Relaxed structures: Pnma MoO3(100) on P42/ncm AuI(001)

5 cells of MoO3(100) on 4 of AuI(001), with [012] along [100]; the film is strained by +3.8% and −1.9% in the plane and −1.3% along its normal. The learned potential PET-MAD placed the film on the substrate, for up to three pairs of terminations. DFT then relaxed up to 6 Å on each side of the interface, with the rest of the substrate held and the rest of the film rigid, and the same atoms of each slab alone.

The interface (24 Au, 24 I, 30 Mo and 90 O atoms), relaxed in r2SCAN+rVV10:
168
Lattice="8.5554 0 0 0 8.5554 0 0 0 53.76" pbc="T T F"
I 0 2.143 6.554
I 4.278 2.143 6.554
I 0 6.42 6.554
I 4.278 6.42 6.554
Au 1.066 1.072 8.718
Au 5.344 1.072 8.718
Au 3.212 3.21 8.719
Au 7.49 3.21 8.719
Au 1.066 5.349 8.718
Au 5.344 5.349 8.718
Au 3.212 7.488 8.719
Au 7.49 7.488 8.719
I 2.139 0 10.879
I 6.417 0 10.879
I 2.139 4.278 10.879
I 6.417 4.278 10.879
I 0 2.139 13.586
I 4.278 2.139 13.586
I 0 6.417 13.586
I 4.278 6.417 13.586
Au 3.208 1.069 15.732
Au 7.486 1.069 15.732
Au 1.069 3.208 15.732
Au 5.347 3.208 15.732
Au 3.208 5.347 15.732
Au 7.486 5.347 15.732
Au 1.069 7.486 15.732
Au 5.347 7.486 15.732
I 2.139 0 17.878
I 6.417 0 17.878
I 2.139 4.278 17.878
I 6.417 4.278 17.878
I 0.015 6.368 20.532
I 4.248 6.458 20.52
I 0.012 2.097 20.643
I 4.263 2.164 20.626
Au 5.363 1.051 22.734
Au 7.444 3.22 22.732
Au 1.041 5.333 22.726
Au 5.291 5.372 22.67
Au 3.214 7.465 22.724
Au 7.53 7.459 22.682
Au 1.111 1.024 22.778
Au 3.157 3.214 22.767
I 6.288 4.301 24.823
I 6.513 8.531 24.829
I 2.018 4.247 24.9
I 2.235 8.522 24.911
O 0.272 7.022 27.65
O 5.35 0.229 27.694
O 1.988 1.914 27.666
O 7.141 3.576 27.684
O 3.725 5.35 27.662
Mo 2.095 1.841 29.335
Mo 3.817 5.259 29.33
Mo 0.391 6.971 29.318
Mo 5.516 0.129 29.356
Mo 7.241 3.546 29.353
O 7.093 7.91 29.544
O 3.662 1.072 29.591
O 0.258 2.776 29.599
O 5.389 4.487 29.568
O 1.964 6.201 29.557
O 1.065 0.227 29.78
O 6.207 1.939 29.812
O 2.783 3.658 29.784
O 7.917 5.361 29.789
O 4.491 7.073 29.804
O 5.316 0.243 31.659
O 1.892 1.956 31.664
O 7.027 3.668 31.666
O 3.606 5.377 31.663
O 0.184 7.088 31.657
O 7.844 1.122 31.884
O 4.421 2.836 31.883
O 1 4.546 31.881
O 6.134 6.257 31.883
O 2.707 7.964 31.882
Mo 0.845 0.335 32.133
Mo 5.978 2.05 32.133
Mo 2.555 3.757 32.133
Mo 7.692 5.475 32.133
Mo 4.263 7.176 32.133
O 0.961 0.276 33.795
O 6.094 1.987 33.795
O 2.672 3.698 33.795
O 7.805 5.409 33.795
O 4.383 7.121 33.795
O 3.527 1.132 34.371
O 0.105 2.843 34.371
O 5.238 4.554 34.371
O 1.816 6.265 34.371
O 6.949 7.976 34.371
Mo 3.417 1.194 36.04
Mo 8.55 2.905 36.04
Mo 5.128 4.616 36.04
Mo 1.706 6.327 36.04
Mo 6.839 8.038 36.04
O 5.245 0.176 36.288
O 1.823 1.887 36.288
O 6.957 3.598 36.288
O 3.534 5.309 36.288
O 0.112 7.02 36.288
O 7.866 1.044 36.512
O 4.444 2.755 36.512
O 1.022 4.466 36.512
O 6.155 6.177 36.512
O 2.733 7.888 36.512
O 3.626 1.037 38.37
O 0.204 2.748 38.37
O 5.337 4.459 38.37
O 1.915 6.17 38.37
O 7.048 7.881 38.37
O 1.112 0.186 38.596
O 6.245 1.897 38.596
O 2.823 3.608 38.596
O 7.956 5.319 38.596
O 4.534 7.031 38.596
Mo 8.081 0.896 38.843
Mo 4.659 2.607 38.843
Mo 1.237 4.318 38.843
Mo 6.37 6.029 38.843
Mo 2.948 7.741 38.843
O 7.973 0.964 40.511
O 4.551 2.675 40.511
O 1.129 4.386 40.511
O 6.262 6.097 40.511
O 2.84 7.808 40.511
O 5.407 0.107 41.092
O 1.985 1.818 41.092
O 7.118 3.529 41.092
O 3.696 5.24 41.092
O 0.274 6.951 41.092
Mo 5.513 0.046 42.759
Mo 2.091 1.757 42.759
Mo 7.224 3.468 42.759
Mo 3.802 5.179 42.759
Mo 0.38 6.89 42.759
O 3.657 0.996 43.01
O 0.235 2.707 43.01
O 5.368 4.418 43.01
O 1.946 6.129 43.01
O 7.079 7.84 43.01
O 1.054 0.156 43.221
O 6.187 1.867 43.221
O 2.765 3.578 43.221
O 7.898 5.289 43.221
O 4.476 7 43.221
O 5.318 0.159 45.106
O 1.896 1.87 45.106
O 7.029 3.581 45.106
O 3.607 5.293 45.106
O 0.185 7.004 45.106
O 7.838 1.027 45.333
O 4.415 2.738 45.333
O 0.993 4.449 45.333
O 6.126 6.16 45.333
O 2.704 7.871 45.333
Mo 0.867 0.291 45.58
Mo 6 2.002 45.58
Mo 2.578 3.714 45.58
Mo 7.711 5.425 45.58
Mo 4.289 7.136 45.58
O 0.985 0.224 47.238
O 6.119 1.935 47.238
O 2.696 3.646 47.238
O 7.83 5.357 47.238
O 4.408 7.068 47.238

The strained slab of Pnma MoO3(100) alone (30 Mo and 90 O atoms), relaxed in r2SCAN+rVV10:
120
Lattice="8.5554 0 0 0 8.5554 0 0 0 33.6" pbc="T T F"
O 5.436 0.209 7.072
O 2.016 1.925 7.075
O 7.15 3.631 7.071
O 3.723 5.337 7.074
O 0.305 7.055 7.072
Mo 5.556 0.157 8.731
Mo 2.134 1.866 8.733
Mo 7.267 3.579 8.73
Mo 3.846 5.289 8.733
Mo 0.422 7 8.731
O 3.677 1.05 8.983
O 0.253 2.763 8.983
O 5.388 4.472 8.982
O 1.965 6.186 8.982
O 7.098 7.895 8.98
O 1.068 0.229 9.199
O 6.201 1.938 9.197
O 2.779 3.649 9.198
O 7.912 5.362 9.196
O 4.49 7.071 9.197
O 5.328 0.238 11.076
O 1.905 1.951 11.077
O 7.039 3.661 11.075
O 3.616 5.37 11.075
O 0.194 7.082 11.075
O 7.849 1.115 11.287
O 4.427 2.825 11.288
O 1.004 4.538 11.287
O 6.138 6.248 11.287
O 2.716 7.959 11.287
Mo 0.854 0.346 11.539
Mo 5.989 2.059 11.539
Mo 2.564 3.769 11.539
Mo 7.699 5.48 11.539
Mo 4.278 7.193 11.539
O 0.97 0.277 13.201
O 6.103 1.988 13.201
O 2.681 3.699 13.201
O 7.814 5.41 13.201
O 4.392 7.121 13.201
O 3.536 1.133 13.778
O 0.114 2.844 13.778
O 5.247 4.555 13.778
O 1.825 6.266 13.778
O 6.958 7.977 13.778
Mo 3.426 1.195 15.446
Mo 0.004 2.906 15.446
Mo 5.137 4.617 15.446
Mo 1.715 6.328 15.446
Mo 6.848 8.039 15.446
O 5.255 0.177 15.694
O 1.833 1.888 15.694
O 6.966 3.599 15.694
O 3.544 5.31 15.694
O 0.121 7.021 15.694
O 7.875 1.044 15.918
O 4.453 2.755 15.918
O 1.031 4.467 15.918
O 6.164 6.178 15.918
O 2.742 7.889 15.918
O 3.635 1.038 17.777
O 0.213 2.749 17.777
O 5.346 4.46 17.777
O 1.924 6.171 17.777
O 7.057 7.882 17.777
O 1.121 0.187 18.003
O 6.255 1.898 18.003
O 2.833 3.609 18.003
O 7.966 5.32 18.003
O 4.543 7.031 18.003
Mo 8.091 0.897 18.25
Mo 4.668 2.608 18.25
Mo 1.246 4.319 18.25
Mo 6.38 6.03 18.25
Mo 2.957 7.741 18.25
O 7.982 0.965 19.918
O 4.56 2.676 19.918
O 1.138 4.387 19.918
O 6.271 6.098 19.918
O 2.849 7.809 19.918
O 5.416 0.107 20.499
O 1.994 1.819 20.499
O 7.127 3.53 20.499
O 3.705 5.241 20.499
O 0.283 6.952 20.499
Mo 5.522 0.047 22.165
Mo 2.1 1.758 22.165
Mo 7.233 3.469 22.165
Mo 3.811 5.18 22.165
Mo 0.389 6.891 22.165
O 3.666 0.996 22.417
O 0.244 2.707 22.417
O 5.377 4.419 22.417
O 1.955 6.13 22.417
O 7.088 7.841 22.417
O 1.063 0.157 22.628
O 6.196 1.868 22.628
O 2.774 3.579 22.628
O 7.907 5.29 22.628
O 4.485 7.001 22.628
O 5.327 0.16 24.513
O 1.905 1.871 24.513
O 7.038 3.582 24.513
O 3.616 5.293 24.513
O 0.194 7.004 24.513
O 7.847 1.028 24.74
O 4.425 2.739 24.74
O 1.002 4.45 24.74
O 6.136 6.161 24.74
O 2.713 7.872 24.74
Mo 0.876 0.292 24.986
Mo 6.009 2.003 24.986
Mo 2.587 3.714 24.986
Mo 7.72 5.426 24.986
Mo 4.298 7.137 24.986
O 0.995 0.224 26.645
O 6.128 1.935 26.645
O 2.706 3.647 26.645
O 7.839 5.358 26.645
O 4.417 7.069 26.645
